Relaxed structures from a DFT study of Si on Ni's site paired with one Ni vacancy in Ni3Si (Pm-3m)

They can include metastable forms and reference structures, such as a clean host or a free molecule. Learned potentials proposed many of the starting structures, and made any amorphous part.

A periodic cell (Ni94Si33), relaxed in r2SCAN:
127
Lattice="6.9283 6.9283 6.9283 6.9283 -6.9283 -6.9283 -6.9283 6.9283 -6.9283" pbc="T T T"
Ni 0.013 1.72 -12.125
Ni 1.842 -1.732 -10.404
Si 0.011 -0.002 -10.395
Ni -1.722 1.726 -10.397
Ni 1.728 1.742 -10.389
Si 3.46 0.108 -10.289
Ni 1.729 0.003 -8.653
Ni -0.003 1.735 -8.662
Ni 1.719 3.473 -8.656
Ni 3.464 5.197 -8.651
Ni 3.466 -1.732 -8.617
Ni 3.463 1.763 -8.63
Ni -1.731 3.476 -8.624
Ni -0.033 5.196 -8.599
Ni 5.205 -5.195 -6.924
Si 6.924 -3.456 -6.925
Ni 5.206 -1.732 -6.919
Si 3.463 0.005 -6.912
Si 6.924 -0.008 -6.925
Ni 1.718 1.741 -6.921
Ni 5.205 1.732 -6.923
Si -0.012 3.468 -6.933
Si 3.463 3.479 -6.915
Ni -5.077 5.197 -6.912
Ni 1.715 5.196 -6.923
Ni 5.209 5.197 -6.924
Si 3.463 6.914 -6.915
Ni -1.868 3.523 -5.281
Ni -1.868 6.87 -5.281
Ni 5.195 -3.467 -5.189
Ni 8.651 -3.455 -5.197
Ni 3.46 -1.732 -5.19
Ni 6.924 -1.732 -5.187
Ni 1.72 0.012 -5.195
Ni 5.195 0.003 -5.189
Ni 8.651 -0.009 -5.197
Ni 3.463 1.742 -5.195
Ni 6.942 1.745 -5.196
Ni -0.029 1.779 -5.198
Ni 1.716 3.475 -5.197
Ni 5.213 3.47 -5.201
Si -3.472 5.197 -5.218
Ni -0.06 5.197 -5.24
Ni 3.465 5.197 -5.198
Ni 6.974 5.197 -5.201
Ni -5.115 6.925 -5.189
Ni 1.716 6.918 -5.198
Ni 5.213 6.923 -5.201
Ni -0.029 8.614 -5.198
Ni 3.463 8.651 -5.195
Si 3.468 -3.466 -3.47
Si 6.92 -3.452 -3.458
Si 10.393 -3.45 -3.459
Ni 8.658 -1.732 -3.456
Si 3.468 0.002 -3.47
Si 6.921 -0.011 -3.459
Si 10.393 -0.014 -3.459
Ni -1.735 1.741 -3.47
Ni 1.716 1.74 -3.473
Ni 5.206 1.739 -3.469
Ni 8.656 1.723 -3.461
Si -0.021 3.478 -3.478
Si 3.463 3.48 -3.481
Si 6.939 3.467 -3.466
Ni -1.834 5.197 -3.505
Ni 1.717 5.197 -3.474
Ni 5.211 5.197 -3.473
Si -0.021 6.915 -3.478
Si 3.463 6.913 -3.481
Ni -1.735 8.652 -3.47
Ni 1.716 8.653 -3.473
Ni 5.201 -1.732 -3.444
Si 10.388 3.356 -3.361
Ni 3.462 1.764 -1.769
Ni -0.022 5.197 -1.763
Ni 6.946 5.197 -1.758
Ni 3.462 8.629 -1.769
Ni 3.491 -1.732 -1.732
Ni 1.733 -0.001 -1.742
Ni 5.198 -0.012 -1.696
Ni 8.647 -0.008 -1.728
Ni -0.003 1.733 -1.737
Ni 6.925 1.73 -1.734
Ni 10.392 1.702 -1.702
Ni -1.733 3.467 -1.735
Ni 1.717 3.472 -1.74
Ni 5.205 3.471 -1.738
Ni 8.657 3.462 -1.725
Ni 3.463 5.197 -1.741
Ni -1.733 6.926 -1.735
Ni 1.717 6.921 -1.74
Ni 5.205 6.922 -1.738
Ni -0.003 8.661 -1.737
Ni -1.722 10.397 -1.728
Ni 1.733 10.393 -1.742
Ni 0.018 12.125 -1.703
Si 3.455 0.104 -0.117
Si 3.455 10.288 -0.117
Si 0.012 0.001 0.001
Si 6.916 -0.004 -0.005
Ni 1.729 1.737 -0.004
Ni 5.194 1.734 -0.006
Ni 8.646 1.724 0.007
Si 3.463 3.478 -0.008
Si 6.924 3.465 0.004
Si 10.391 3.459 0.017
Ni 1.721 5.197 -0.008
Ni 5.201 5.197 -0.008
Ni 8.65 5.196 0.008
Si 3.463 6.915 -0.008
Si 6.924 6.928 0.004
Ni 1.729 8.656 -0.004
Ni 5.194 8.659 -0.006
Si 0.012 10.392 0.001
Ni 3.462 1.771 1.731
Ni 5.208 3.468 1.733
Ni 8.649 3.453 1.733
Ni 3.466 5.197 1.727
Ni 6.926 5.197 1.728
Ni 5.208 6.925 1.733
Ni 3.462 8.622 1.731
Ni 1.813 10.396 1.739
Si 6.925 3.466 3.457
Ni 5.201 5.197 3.471
Ni 8.648 5.196 3.459
Si 6.925 6.927 3.457
Ni 5.206 6.925 5.2

A periodic cell (Ni94Si33), relaxed in r2SCAN:
127
Lattice="6.9283 6.9283 6.9283 6.9283 -6.9283 -6.9283 -6.9283 6.9283 -6.9283" pbc="T T T"
Ni 0.015 1.715 -12.127
Ni 1.982 -1.732 -10.357
Si 0.035 -0.007 -10.386
Ni -1.718 1.729 -10.399
Ni 1.725 1.746 -10.389
Si 3.464 0.143 -10.295
Ni 5.15 -3.464 -8.651
Ni 1.777 0 -8.651
Ni 5.15 0 -8.651
Ni 0.002 1.74 -8.659
Ni -1.739 3.462 -8.664
Ni 1.719 3.478 -8.652
Ni 3.464 1.774 -8.628
Ni -0.022 5.196 -8.635
Ni 3.464 5.196 -8.642
Ni 1.794 -1.732 -6.954
Ni 5.134 -1.732 -6.954
Si 6.911 -3.453 -6.935
Si 0.017 -0.011 -6.935
Si 3.464 0.007 -6.923
Si 6.911 -0.011 -6.935
Ni 1.722 1.743 -6.921
Ni 5.205 1.743 -6.921
Si -0.017 3.468 -6.922
Si 3.464 3.484 -6.907
Ni -5.09 5.196 -6.915
Ni -1.839 5.196 -6.915
Ni 1.707 5.196 -6.912
Ni 5.221 5.196 -6.912
Si -6.912 6.925 -6.922
Si -0.017 6.925 -6.922
Si 3.464 6.909 -6.907
Ni 5.194 -3.47 -5.207
Ni 8.644 -3.45 -5.202
Ni 3.464 -1.732 -5.193
Ni 6.916 -1.732 -5.209
Ni 1.733 0.006 -5.207
Ni 5.194 0.006 -5.207
Ni 8.644 -0.014 -5.202
Ni -0.016 1.749 -5.198
Ni 3.464 1.75 -5.196
Ni 6.944 1.749 -5.198
Ni -1.832 3.47 -5.189
Ni 1.706 3.475 -5.189
Ni 5.221 3.475 -5.189
Si -3.465 5.196 -5.207
Ni -0.071 5.196 -5.169
Ni 3.464 5.196 -5.191
Ni 6.998 5.196 -5.169
Ni -5.097 6.923 -5.189
Ni -1.832 6.923 -5.189
Ni 1.706 6.918 -5.189
Ni 5.221 6.918 -5.189
Ni -0.016 8.643 -5.198
Ni 3.464 8.643 -5.196
Si 6.923 -3.456 -3.471
Si 10.392 -3.442 -3.458
Ni 5.21 -1.732 -3.474
Ni 8.656 -1.732 -3.459
Si 3.464 0.009 -3.482
Si 6.923 -0.008 -3.471
Si 10.392 -0.022 -3.458
Ni 1.717 1.735 -3.471
Ni 5.21 1.735 -3.471
Ni 8.654 1.718 -3.461
Si -0.036 3.471 -3.458
Si 3.464 3.483 -3.478
Si 6.964 3.471 -3.458
Ni 1.707 5.196 -3.465
Ni 5.221 5.196 -3.465
Si -0.037 6.921 -3.458
Si 3.464 6.91 -3.478
Ni -1.726 8.675 -3.461
Ni 1.717 8.657 -3.471
Si 10.392 3.321 -3.367
Ni -1.983 5.196 -3.428
Ni 3.464 -1.732 -1.784
Ni 3.464 1.776 -1.766
Ni -0.066 5.196 -1.768
Ni 6.994 5.196 -1.768
Ni 3.464 8.617 -1.766
Ni 1.738 0.002 -1.736
Ni 5.189 0.002 -1.736
Ni 8.647 -0.013 -1.724
Ni -0.003 1.724 -1.73
Ni 6.93 1.724 -1.73
Ni 10.392 1.69 -1.699
Ni 1.705 3.474 -1.74
Ni 5.223 3.474 -1.74
Ni 8.705 3.464 -1.723
Ni 3.464 5.196 -1.743
Ni 1.705 6.919 -1.74
Ni 5.222 6.919 -1.74
Ni -0.002 8.668 -1.73
Ni -1.72 10.406 -1.724
Ni 1.738 10.39 -1.736
Ni 0.022 12.125 -1.707
Si 3.464 0.118 -0.108
Si 3.464 10.275 -0.108
Ni 1.729 1.741 -0.003
Ni 5.198 1.741 -0.003
Ni 8.65 1.721 0.007
Ni 12.134 1.721 0.007
Si 3.464 3.486 -0.014
Si 6.945 3.476 -0.007
Si 10.392 3.458 0.005
Ni 1.714 5.196 -0.018
Ni 5.214 5.196 -0.018
Si 3.464 6.907 -0.014
Ni 1.729 8.652 -0.003
Ni 5.198 8.652 -0.003
Si 0.016 10.396 0.006
Ni 3.464 1.789 1.732
Ni 5.212 3.478 1.726
Ni 8.661 3.458 1.722
Ni 3.464 5.196 1.722
Ni 6.94 5.196 1.72
Ni 5.212 6.914 1.727
Ni 3.464 8.604 1.732
Ni 1.831 10.398 1.74
Si 10.392 3.455 3.446
Si 6.932 3.472 3.457
Ni 5.2 5.196 3.469
Ni 8.646 5.196 3.454
Si 6.932 6.92 3.457
Ni 5.202 8.646 3.468
Ni 5.208 6.915 5.204

A periodic cell (Ni94Si33), relaxed in r2SCAN:
127
Lattice="6.9283 6.9283 6.9283 6.9283 -6.9283 -6.9283 -6.9283 6.9283 -6.9283" pbc="T T T"
Ni 0.019 1.701 -12.126
Ni 1.852 -1.732 -10.406
Si 0.015 -0.004 -10.398
Ni -1.722 1.725 -10.401
Ni 1.732 1.738 -10.391
Si 3.469 0.108 -10.286
Ni 5.195 -3.467 -8.656
Ni 1.732 0.003 -8.655
Ni 5.195 0.004 -8.656
Ni 0 1.734 -8.659
Ni -1.733 3.461 -8.667
Ni 1.72 3.474 -8.651
Ni 3.466 -1.732 -8.605
Ni 3.462 1.767 -8.627
Ni -0.02 5.196 -8.635
Ni 3.461 5.196 -8.648
Ni 5.206 -5.203 -6.922
Si 6.928 -3.46 -6.927
Ni 5.208 -1.732 -6.92
Si 3.463 0.009 -6.912
Si 6.928 -0.003 -6.927
Ni 1.72 1.743 -6.92
Ni 5.206 1.739 -6.922
Si -0.021 3.479 -6.915
Si 3.453 3.486 -6.908
Ni -5.077 5.196 -6.917
Ni -1.798 5.196 -6.918
Ni 1.668 5.196 -6.905
Ni 5.205 5.196 -6.918
Si -6.913 6.924 -6.925
Si -0.021 6.914 -6.914
Si 3.453 6.907 -6.908
Ni 5.203 -3.473 -5.197
Ni 8.644 -3.455 -5.197
Ni 3.463 -1.732 -5.197
Ni 6.928 -1.732 -5.197
Ni 1.727 0.009 -5.197
Ni 5.204 0.009 -5.197
Ni 8.644 -0.009 -5.197
Ni 3.461 1.745 -5.197
Ni -0.02 1.759 -5.197
Ni 6.947 1.764 -5.197
Ni -1.798 3.476 -5.197
Ni 1.668 3.489 -5.197
Ni 5.205 3.476 -5.197
Si -3.418 5.196 -5.197
Ni 3.433 5.196 -5.197
Ni 6.982 5.196 -5.197
Ni -5.076 6.916 -5.197
Ni -1.797 6.917 -5.197
Ni 1.668 6.904 -5.197
Ni 5.205 6.917 -5.197
Ni -0.02 8.634 -5.197
Ni 3.462 8.647 -5.197
Si 6.928 -3.46 -3.468
Si 10.391 -3.446 -3.456
Ni 5.208 -1.732 -3.475
Ni 8.655 -1.732 -3.457
Si 3.463 0.009 -3.483
Si 6.928 -0.004 -3.468
Si 10.391 -0.018 -3.456
Ni 1.72 1.743 -3.475
Ni 5.206 1.739 -3.473
Ni 8.66 1.726 -3.462
Si -0.02 3.479 -3.48
Si 3.453 3.486 -3.487
Si 6.943 3.469 -3.47
Ni -1.798 5.196 -3.477
Ni 1.668 5.196 -3.49
Ni 5.205 5.196 -3.477
Si -0.021 6.914 -3.48
Si 3.453 6.907 -3.487
Ni 1.72 8.65 -3.475
Ni -1.733 8.666 -3.462
Si 10.398 3.356 -3.357
Ni 3.466 -1.732 -1.79
Ni 3.462 1.767 -1.768
Ni -0.02 5.196 -1.76
Ni 6.947 5.197 -1.764
Ni 3.462 8.626 -1.768
Ni 1.732 0.003 -1.739
Ni 5.195 0.004 -1.739
Ni 8.648 -0.009 -1.722
Ni 0 1.734 -1.735
Ni 6.928 1.73 -1.731
Ni 10.39 1.698 -1.698
Ni 1.72 3.474 -1.744
Ni 5.206 3.472 -1.74
Ni 8.66 3.462 -1.727
Ni 3.462 5.196 -1.746
Ni 1.72 6.919 -1.744
Ni 5.206 6.921 -1.74
Ni 0 8.658 -1.735
Ni -1.722 10.4 -1.726
Ni 1.732 10.39 -1.739
Ni 0.019 12.125 -1.702
Si 3.469 0.108 -0.109
Si 3.469 10.285 -0.109
Ni 1.732 1.738 -0.004
Ni 5.195 1.738 -0.004
Ni 8.648 1.722 0.008
Si 3.463 3.482 -0.01
Si 6.928 3.467 0.002
Si 10.391 3.455 0.017
Ni 1.727 5.196 -0.01
Ni 5.203 5.196 -0.01
Ni 8.644 5.196 0.008
Si 3.463 6.911 -0.01
Si 6.928 6.926 0.003
Ni 1.732 8.654 -0.004
Ni 5.195 8.655 -0.004
Si 0.015 10.397 0.003
Ni 3.466 1.789 1.731
Ni 5.208 3.474 1.731
Ni 8.655 3.455 1.731
Ni 3.463 5.196 1.731
Ni 6.928 5.196 1.731
Ni 5.208 6.918 1.731
Ni 3.466 8.604 1.731
Ni 1.852 10.405 1.731
Si 10.391 3.455 3.445
Si 6.928 3.467 3.459
Ni 5.203 5.196 3.472
Ni 8.644 5.196 3.454
Si 6.928 6.926 3.459
Ni 5.195 8.655 3.466
Ni 5.206 6.921 5.202

A periodic cell (Ni94Si33), relaxed in r2SCAN:
127
Lattice="6.9283 6.9283 6.9283 6.9283 -6.9283 -6.9283 -6.9283 6.9283 -6.9283" pbc="T T T"
Ni 0.018 1.711 -12.123
Ni 1.856 -1.732 -10.399
Si 0.015 -0.004 -10.393
Ni 1.736 1.734 -10.388
Si 3.481 0.103 -10.269
Ni 1.741 -0.002 -8.653
Ni 0 1.724 -8.661
Ni -1.73 3.458 -8.666
Ni 1.718 3.469 -8.655
Ni 3.502 -1.732 -8.608
Ni 3.47 1.763 -8.626
Ni -0.019 5.196 -8.635
Ni 3.464 5.196 -8.648
Ni 5.209 -5.194 -6.925
Si 3.478 -3.466 -6.919
Si 6.929 -3.457 -6.923
Ni 1.732 -1.732 -6.924
Ni 5.258 -1.733 -6.936
Si 3.478 0.002 -6.919
Si 6.929 -0.008 -6.923
Ni 1.722 1.737 -6.923
Ni 5.209 1.729 -6.925
Si -0.015 3.464 -6.927
Si 3.465 3.48 -6.913
Ni -5.088 5.196 -6.92
Ni -1.84 5.196 -6.922
Ni 1.715 5.196 -6.922
Ni 5.216 5.196 -6.919
Si -6.913 6.926 -6.925
Si -0.015 6.928 -6.927
Si 3.465 6.912 -6.913
Ni 5.199 -3.471 -5.197
Ni 8.649 -3.454 -5.196
Ni 3.467 -1.732 -5.196
Ni 6.928 -1.733 -5.195
Ni 1.73 0.008 -5.198
Ni 5.199 0.006 -5.197
Ni 8.649 -0.011 -5.196
Ni 3.464 1.745 -5.198
Ni -0.02 1.758 -5.197
Ni 6.946 1.752 -5.195
Ni -1.848 3.474 -5.195
Ni 1.715 3.475 -5.194
Ni 5.212 3.471 -5.197
Si -3.461 5.196 -5.195
Ni -0.056 5.196 -5.2
Ni 3.46 5.196 -5.194
Ni 6.982 5.196 -5.19
Ni -5.089 6.92 -5.197
Ni -1.848 6.918 -5.196
Ni 1.715 6.917 -5.194
Ni 5.213 6.92 -5.197
Ni -0.02 8.633 -5.197
Ni 3.464 8.646 -5.198
Si 6.928 -3.462 -3.468
Si 10.394 -3.448 -3.456
Ni 5.209 -1.732 -3.472
Ni 8.656 -1.732 -3.454
Si 3.464 0.009 -3.482
Si 6.928 -0.003 -3.468
Si 10.394 -0.017 -3.456
Ni 1.721 1.743 -3.471
Ni 5.203 1.74 -3.47
Ni 8.664 1.729 -3.46
Si -0.015 3.47 -3.468
Si 3.45 3.487 -3.475
Si 6.944 3.467 -3.465
Ni -1.79 5.196 -3.466
Ni 1.651 5.196 -3.454
Ni 5.205 5.196 -3.47
Si -0.015 6.922 -3.468
Si 3.45 6.905 -3.475
Ni 1.721 8.649 -3.471
Ni -1.732 8.663 -3.46
Ni 5.203 8.652 -3.47
Si 10.41 3.361 -3.341
Ni 3.464 -1.732 -1.788
Ni 3.457 1.772 -1.765
Ni 3.426 5.196 -1.75
Ni 6.948 5.196 -1.758
Ni 3.457 8.62 -1.765
Ni 1.733 0.002 -1.74
Ni 5.198 0.005 -1.738
Ni 8.646 -0.006 -1.727
Ni 0 1.726 -1.733
Ni 6.928 1.739 -1.733
Ni 10.398 1.701 -1.698
Ni -1.665 3.486 -1.734
Ni 1.657 3.492 -1.738
Ni 5.198 3.476 -1.739
Ni 8.669 3.465 -1.725
Ni -1.664 6.905 -1.734
Ni 1.658 6.9 -1.738
Ni 5.198 6.916 -1.739
Ni 0 8.666 -1.733
Ni -1.722 10.4 -1.725
Ni 1.733 10.389 -1.74
Ni 0.02 12.124 -1.705
Si 3.462 0.114 -0.114
Si 3.462 10.277 -0.114
Ni 1.73 1.743 -0.005
Ni 5.194 1.741 -0.005
Ni 8.651 1.726 0.005
Si 3.45 3.488 -0.014
Si 6.928 3.471 0.001
Ni 1.685 5.196 -0.02
Ni 5.188 5.196 -0.013
Si 3.45 6.903 -0.014
Si 6.928 6.921 0.001
Ni 1.729 8.649 -0.005
Ni 5.194 8.651 -0.005
Si 0.016 10.394 0.003
Ni 3.463 1.788 1.731
Ni 5.208 3.474 1.731
Ni 8.658 3.455 1.73
Ni 3.462 5.196 1.736
Ni 6.929 5.196 1.722
Ni 5.208 6.918 1.731
Ni 3.463 8.604 1.73
Ni 1.839 10.399 1.732
Si 10.392 3.455 3.446
Si 6.928 3.467 3.458
Ni 5.207 5.196 3.473
Ni 8.643 5.196 3.453
Si 6.928 6.924 3.458
Ni 5.197 8.657 3.468
Ni 5.206 6.92 5.204

A periodic cell (Ni94Si33), relaxed in r2SCAN:
127
Lattice="6.9283 6.9283 6.9283 6.9283 -6.9283 -6.9283 -6.9283 6.9283 -6.9283" pbc="T T T"
Ni 0.018 1.708 -12.131
Ni 1.837 -1.727 -10.398
Si 0.023 0.002 -10.393
Ni -1.71 1.726 -10.398
Ni 1.759 1.74 -10.379
Si 3.464 0.166 -10.228
Ni 5.192 -3.466 -8.655
Ni 1.759 0.016 -8.654
Ni 5.169 0.016 -8.654
Ni 0.028 1.739 -8.655
Ni 1.783 3.447 -8.66
Ni 5.145 3.447 -8.66
Ni -1.728 3.459 -8.667
Ni 3.464 -1.72 -8.607
Ni -0.014 5.19 -8.638
Ni 3.464 5.2 -8.649
Si 6.928 -3.46 -6.926
Ni 5.21 -1.728 -6.923
Si 0.005 0.002 -6.929
Si 3.464 0.011 -6.92
Si 6.922 0.003 -6.929
Ni -1.728 1.728 -6.935
Ni 1.783 1.734 -6.947
Ni 5.145 1.734 -6.947
Si -0.002 3.459 -6.935
Si 3.464 3.46 -6.934
Ni -5.088 5.197 -6.919
Ni -1.841 5.197 -6.919
Ni 1.714 5.189 -6.926
Ni 5.213 5.189 -6.926
Si -6.914 6.924 -6.927
Si -0.015 6.924 -6.927
Si 3.464 6.91 -6.914
Ni 5.2 -3.472 -5.198
Ni 8.645 -3.457 -5.194
Ni 3.464 -1.73 -5.2
Ni 6.928 -1.732 -5.197
Ni 1.728 0.01 -5.202
Ni 5.2 0.01 -5.202
Ni 8.647 -0.009 -5.198
Ni 3.464 1.745 -5.194
Ni -0.014 1.756 -5.204
Ni 6.942 1.756 -5.204
Ni -1.841 3.475 -5.197
Ni 1.714 3.469 -5.205
Ni 5.213 3.469 -5.205
Si -3.464 5.212 -5.182
Ni -0.053 5.195 -5.199
Ni 3.464 5.19 -5.204
Ni 6.981 5.195 -5.199
Ni -5.091 6.924 -5.193
Ni -1.838 6.924 -5.193
Ni 1.714 6.919 -5.199
Ni 5.214 6.919 -5.199
Ni -0.019 8.636 -5.203
Ni 3.464 8.647 -5.189
Si 6.934 -3.463 -3.463
Si 10.392 -3.454 -3.455
Ni 5.209 -1.732 -3.474
Ni 8.656 -1.737 -3.455
Si 3.464 0.008 -3.484
Si 6.928 -0.004 -3.47
Si 10.392 -0.018 -3.458
Ni 1.716 1.738 -3.473
Ni 5.211 1.738 -3.473
Ni 8.658 1.727 -3.464
Si -0.015 3.467 -3.47
Si 3.464 3.48 -3.484
Si 6.943 3.467 -3.47
Ni -1.838 5.201 -3.47
Ni 1.714 5.195 -3.475
Ni 5.214 5.195 -3.475
Si -0.024 6.93 -3.464
Si 3.464 6.911 -3.483
Ni -1.76 8.669 -3.45
Ni 1.709 8.654 -3.469
Si 10.392 3.356 -3.354
Ni 3.464 -1.734 -1.787
Ni 3.464 1.761 -1.77
Ni -0.019 5.191 -1.758
Ni 6.946 5.191 -1.758
Ni 3.464 8.625 -1.769
Ni 1.73 0.002 -1.739
Ni 5.197 0.002 -1.739
Ni 8.645 -0.007 -1.728
Ni 0 1.735 -1.73
Ni 6.928 1.735 -1.73
Ni 10.392 1.695 -1.705
Ni 1.728 3.471 -1.74
Ni 5.2 3.471 -1.74
Ni 8.663 3.462 -1.727
Ni 3.464 5.205 -1.747
Ni 1.71 6.925 -1.74
Ni 5.218 6.925 -1.74
Ni -0.029 8.668 -1.727
Ni 1.728 10.388 -1.738
Ni 0.014 12.118 -1.71
Si 3.464 0.112 -0.11
Si 3.464 10.283 -0.111
Ni 1.735 1.739 -0.004
Ni 5.192 1.739 -0.004
Ni 8.656 1.726 0.005
Ni 12.128 1.726 0.005
Si 3.464 3.481 -0.008
Si 6.928 3.468 0.002
Si 10.392 3.458 0.015
Ni 1.728 5.196 -0.01
Ni 5.2 5.196 -0.01
Ni 8.645 5.2 0.006
Si 3.464 6.913 -0.011
Ni 1.728 8.656 -0.006
Si 0.002 10.387 -0.007
Ni 3.464 1.787 1.742
Ni 5.21 3.472 1.734
Ni 8.656 3.456 1.731
Ni 3.464 5.194 1.733
Ni 6.928 5.197 1.731
Ni 5.209 6.92 1.731
Ni 3.464 8.607 1.728
Ni 1.84 10.403 1.731
Si 10.392 3.455 3.447
Si 6.922 3.466 3.465
Ni 5.2 5.192 3.473
Ni 8.647 5.197 3.454
Si 6.928 6.924 3.458
Ni 5.197 8.656 3.464
Ni 5.211 6.921 5.2

A periodic cell (Ni94Si33), relaxed in r2SCAN:
127
Lattice="6.9283 6.9283 6.9283 6.9283 -6.9283 -6.9283 -6.9283 6.9283 -6.9283" pbc="T T T"
Ni 0.017 1.71 -12.124
Ni 1.895 -1.727 -10.393
Si 0.037 -0.011 -10.393
Ni -1.712 1.727 -10.393
Ni 1.721 1.748 -10.393
Ni 5.112 -3.475 -8.653
Si 3.463 -1.834 -8.706
Ni 1.844 -0.009 -8.656
Ni 5.083 -0.009 -8.656
Ni 0.017 1.71 -8.662
Ni -1.734 3.454 -8.657
Ni 1.707 3.483 -8.656
Ni 3.463 1.812 -8.638
Ni -0.024 5.196 -8.618
Si 6.894 -3.455 -6.944
Ni 1.865 -1.732 -6.937
Ni 5.062 -1.732 -6.937
Si 0.019 -0.008 -6.931
Si 6.907 -0.008 -6.931
Ni 1.723 1.745 -6.923
Ni 5.204 1.745 -6.923
Si -0.034 3.473 -6.914
Si 3.463 3.496 -6.906
Ni -5.064 5.196 -6.921
Ni -1.866 5.197 -6.921
Ni 1.727 5.195 -6.912
Ni 5.199 5.195 -6.912
Si -6.909 6.92 -6.927
Si -0.021 6.92 -6.927
Si 3.463 6.917 -6.927
Si 3.463 0.101 -6.827
Ni 5.194 -3.475 -5.201
Ni 8.635 -3.446 -5.202
Ni 6.904 -1.733 -5.24
Ni 1.732 0.009 -5.192
Ni 5.194 0.009 -5.192
Ni 8.637 -0.015 -5.208
Ni -0.019 1.741 -5.198
Ni 6.945 1.741 -5.198
Ni 3.463 1.779 -5.168
Ni -1.817 3.454 -5.205
Ni 1.691 3.476 -5.189
Ni 5.236 3.476 -5.189
Si -3.465 5.094 -5.152
Ni -0.068 5.208 -5.201
Ni 3.463 5.188 -5.171
Ni 6.995 5.208 -5.201
Ni -5.084 6.92 -5.202
Ni -1.846 6.92 -5.202
Ni 1.71 6.912 -5.183
Ni 5.217 6.912 -5.183
Ni -0.019 8.638 -5.196
Ni 3.463 8.615 -5.167
Ni 3.463 -1.733 -5.122
Si 6.924 -3.452 -3.465
Ni 5.241 -1.732 -3.465
Ni 8.637 -1.724 -3.465
Si 3.463 0.02 -3.465
Si 6.951 0.018 -3.465
Ni 1.706 1.743 -3.465
Ni 5.22 1.743 -3.465
Ni 8.685 1.729 -3.465
Si -0.094 3.464 -3.465
Si 3.463 3.493 -3.465
Si 7.021 3.464 -3.465
Ni -1.897 5.201 -3.465
Ni 1.674 5.186 -3.465
Ni 5.252 5.186 -3.465
Si -0.038 6.917 -3.465
Si 3.463 6.891 -3.465
Si -3.465 7.137 -3.465
Ni -1.723 8.677 -3.465
Ni 1.71 8.656 -3.465
Si 3.463 10.376 -3.465
Ni 3.463 -1.733 -1.807
Ni 3.463 1.779 -1.762
Ni 3.463 5.188 -1.759
Ni 3.463 8.615 -1.763
Ni 10.392 -1.727 -1.735
Ni 1.732 0.009 -1.738
Ni 5.194 0.009 -1.738
Ni 8.637 -0.015 -1.722
Ni -0.019 1.741 -1.732
Ni 6.945 1.741 -1.732
Ni 10.391 1.677 -1.714
Ni 1.691 3.476 -1.74
Ni 5.236 3.476 -1.74
Ni 8.743 3.454 -1.725
Ni -0.068 5.208 -1.729
Ni 6.995 5.208 -1.729
Ni 1.71 6.912 -1.747
Ni 5.217 6.912 -1.747
Ni -0.019 8.638 -1.734
Ni -1.709 10.411 -1.728
Ni 1.732 10.382 -1.729
Ni 0.023 12.124 -1.69
Si 3.463 0.101 -0.102
Si 3.463 10.256 -0.084
Ni 1.723 1.745 -0.007
Ni 5.204 1.745 -0.007
Ni 8.643 1.708 0.013
Ni 12.14 1.708 0.013
Si 3.463 3.496 -0.023
Si 6.961 3.473 -0.016
Ni 1.727 5.195 -0.018
Ni 5.199 5.195 -0.018
Si 3.463 6.917 -0.002
Ni 1.714 8.636 -0.014
Ni 5.212 8.636 -0.014
Si 0.033 10.401 0.015
Si 10.391 3.328 0.083
Ni 3.463 1.812 1.708
Ni 5.22 3.482 1.726
Ni 8.66 3.454 1.727
Ni 3.463 5.202 1.734
Ni 6.951 5.196 1.688
Ni 5.217 6.913 1.721
Ni 3.463 8.605 1.712
Ni 1.815 10.382 1.724
Si 3.463 3.502 3.463
Si 6.93 3.476 3.463
Ni 5.218 5.205 3.463
Ni 8.614 5.196 3.463
Si 6.904 6.946 3.463
Si 3.463 6.952 3.463
Ni 5.17 8.657 3.463
Ni 5.217 6.913 5.206
